Relaxed structures: Bi(0001) on MoN(10−11) (δ-MoN structure)

The metal film is strained to fit the substrate, and the learned potential PET-MAD placed it. DFT then relaxed the substrate's upper half and the film's two nearest planes, with the rest of the film rigid.

The substrate's slab alone (72 Mo and 72 N atoms), relaxed in r2SCAN+rVV10:
144
Lattice="-10.0684 5.3475 0 -3.948 -10.6949 0 0 0 33.6873" pbc="T T F"
N -8.979 -6.489 5.5
N -10.013 -3.821 5.521
N -1.985 -3.822 5.521
N -11.019 -1.142 5.5
N -2.991 -1.142 5.5
N -4.025 1.526 5.521
Mo -5.889 -8.374 5.948
Mo -7.929 -3.026 5.948
Mo -9.969 2.321 5.948
N -3.917 -7.619 6.035
Mo -10.819 -5.67 5.96
Mo -6.925 -5.705 5.964
Mo -2.791 -5.67 5.96
N -12.954 -4.945 6.04
N -4.926 -4.945 6.04
Mo -11.844 -2.978 5.959
Mo -3.816 -2.978 5.959
N -5.957 -2.271 6.035
Mo -8.965 -0.358 5.964
Mo -0.937 -0.358 5.964
Mo -4.831 -0.323 5.96
N -6.966 0.403 6.04
Mo -5.856 2.369 5.959
N -7.997 3.076 6.035
N -6.948 -7.266 7.401
N -7.985 -4.558 7.403
N -8.989 -1.918 7.401
N -0.96 -1.918 7.401
N -10.025 0.79 7.403
N -1.997 0.79 7.403
Mo -3.949 -9.185 7.502
Mo -4.981 -6.474 7.509
Mo -5.989 -3.837 7.502
Mo -7.021 -1.127 7.509
Mo -8.029 1.51 7.502
Mo -9.062 4.221 7.509
Mo -9.021 -6.511 7.582
Mo -10.037 -3.823 7.6
Mo -2.009 -3.823 7.6
Mo -11.061 -1.164 7.582
Mo -3.033 -1.164 7.582
Mo -4.049 1.525 7.6
N -10.971 -5.715 8.037
N -2.943 -5.715 8.037
N -11.995 -3.05 8.037
N -3.966 -3.05 8.037
N -4.983 -0.368 8.037
N -6.006 2.297 8.037
N -4.725 -7.934 9.15
N -6.765 -2.587 9.15
N -8.805 2.761 9.15
N -13.87 -5.287 9.165
N -5.841 -5.287 9.165
N -7.881 0.061 9.165
Mo -6.732 -7.289 9.602
Mo -11.807 -4.519 9.644
Mo -3.779 -4.519 9.644
Mo -7.836 -4.395 9.602
Mo -8.772 -1.941 9.602
Mo -0.744 -1.941 9.602
Mo -5.819 0.829 9.644
Mo -9.876 0.952 9.602
Mo -1.848 0.952 9.602
Mo -2.718 -7.163 9.653
Mo -4.758 -1.815 9.653
Mo -6.798 3.532 9.653
N -8.724 -6.391 9.768
N -10.764 -1.044 9.768
N -2.736 -1.044 9.768
N -9.87 -3.765 9.885
N -1.842 -3.766 9.885
N -3.882 1.582 9.885
N -11.9 -6.087 11.132
N -3.872 -6.087 11.132
N -12.877 -3.375 11.139
N -4.849 -3.375 11.139
N -5.912 -0.739 11.132
N -6.889 1.972 11.139
Mo -4.841 -8.049 11.316
Mo -8.877 -7.897 11.313
Mo -9.86 -5.376 11.308
Mo -13.946 -5.258 11.3
Mo -5.918 -5.258 11.3
Mo -6.881 -2.701 11.316
Mo -10.917 -2.549 11.313
Mo -2.888 -2.549 11.313
Mo -11.9 -0.029 11.308
Mo -3.871 -0.029 11.308
Mo -7.958 0.09 11.3
Mo -8.921 2.646 11.316
N -6.811 -7.203 11.767
N -7.895 -4.543 11.78
N -8.851 -1.856 11.767
N -0.823 -1.856 11.767
N -9.935 0.804 11.78
N -1.907 0.804 11.78
N -9.707 -6.772 12.942
N -10.686 -4.08 12.88
N -2.658 -4.08 12.88
N -11.747 -1.425 12.942
N -3.718 -1.425 12.942
N -4.698 1.267 12.88
Mo -11.668 -5.932 13.35
Mo -3.64 -5.932 13.35
Mo -5.68 -0.584 13.35
Mo -6.636 -8.658 13.449
Mo -7.661 -6.001 13.428
Mo -12.649 -3.357 13.352
Mo -4.621 -3.357 13.352
Mo -8.677 -3.31 13.449
Mo -9.701 -0.654 13.428
Mo -1.673 -0.654 13.428
Mo -10.717 2.037 13.449
Mo -6.661 1.99 13.352
N -4.639 -7.912 13.531
N -13.722 -5.23 13.524
N -5.694 -5.23 13.524
N -6.679 -2.565 13.531
N -7.734 0.117 13.524
N -8.72 2.783 13.531
N -7.701 -7.533 14.907
N -8.716 -4.869 14.906
N -9.741 -2.186 14.907
N -1.713 -2.186 14.907
N -10.756 0.478 14.906
N -2.728 0.478 14.906
Mo -4.699 -9.447 14.989
Mo -9.84 -6.82 14.985
Mo -5.709 -6.788 14.977
Mo -10.861 -4.153 14.987
Mo -2.833 -4.153 14.987
Mo -6.739 -4.099 14.989
Mo -11.88 -1.473 14.985
Mo -3.852 -1.473 14.985
Mo -7.749 -1.44 14.977
Mo -8.779 1.248 14.989
Mo -4.873 1.195 14.987
Mo -9.789 3.907 14.977
N -11.684 -5.991 15.433
N -3.656 -5.991 15.433
N -12.696 -3.323 15.435
N -4.668 -3.323 15.435
N -5.696 -0.643 15.433
N -6.708 2.024 15.435

The strained film alone (48 Bi atoms), relaxed in r2SCAN+rVV10:
48
Lattice="-10.0684 5.3475 0 -3.948 -10.6949 0 0 0 33.6873" pbc="T T F"
Bi -5.081 -7.655 16.809
Bi -9.35 -6.987 16.809
Bi -2.342 -4.313 16.809
Bi -6.611 -3.645 16.809
Bi -10.88 -2.976 16.809
Bi -3.872 -0.302 16.809
Bi -8.141 0.366 16.809
Bi -9.672 4.377 16.809
Bi -2.751 -6.766 18.514
Bi -7.02 -6.098 18.514
Bi -11.289 -5.429 18.514
Bi -4.281 -2.755 18.514
Bi -8.55 -2.087 18.514
Bi -1.542 0.587 18.514
Bi -5.811 1.255 18.514
Bi -10.08 1.924 18.514
Bi -7.458 -8.569 21.246
Bi -4.719 -5.226 21.246
Bi -8.988 -4.558 21.246
Bi -13.257 -3.889 21.246
Bi -1.98 -1.884 21.246
Bi -6.249 -1.216 21.246
Bi -10.518 -0.547 21.246
Bi -7.779 2.795 21.246
Bi -5.122 -7.677 22.859
Bi -9.391 -7.009 22.859
Bi -2.383 -4.335 22.859
Bi -6.652 -3.667 22.859
Bi -10.921 -2.998 22.859
Bi -3.913 -0.325 22.859
Bi -8.182 0.344 22.859
Bi -9.712 4.355 22.859
Bi -2.786 -6.786 25.257
Bi -7.055 -6.118 25.257
Bi -11.324 -5.449 25.257
Bi -4.316 -2.775 25.257
Bi -8.585 -2.107 25.257
Bi -1.577 0.567 25.257
Bi -5.846 1.235 25.257
Bi -10.115 1.904 25.257
Bi -7.458 -8.569 26.87
Bi -4.719 -5.226 26.87
Bi -8.988 -4.558 26.87
Bi -13.257 -3.889 26.87
Bi -1.98 -1.884 26.87
Bi -6.249 -1.216 26.87
Bi -10.518 -0.547 26.87
Bi -7.779 2.795 26.87
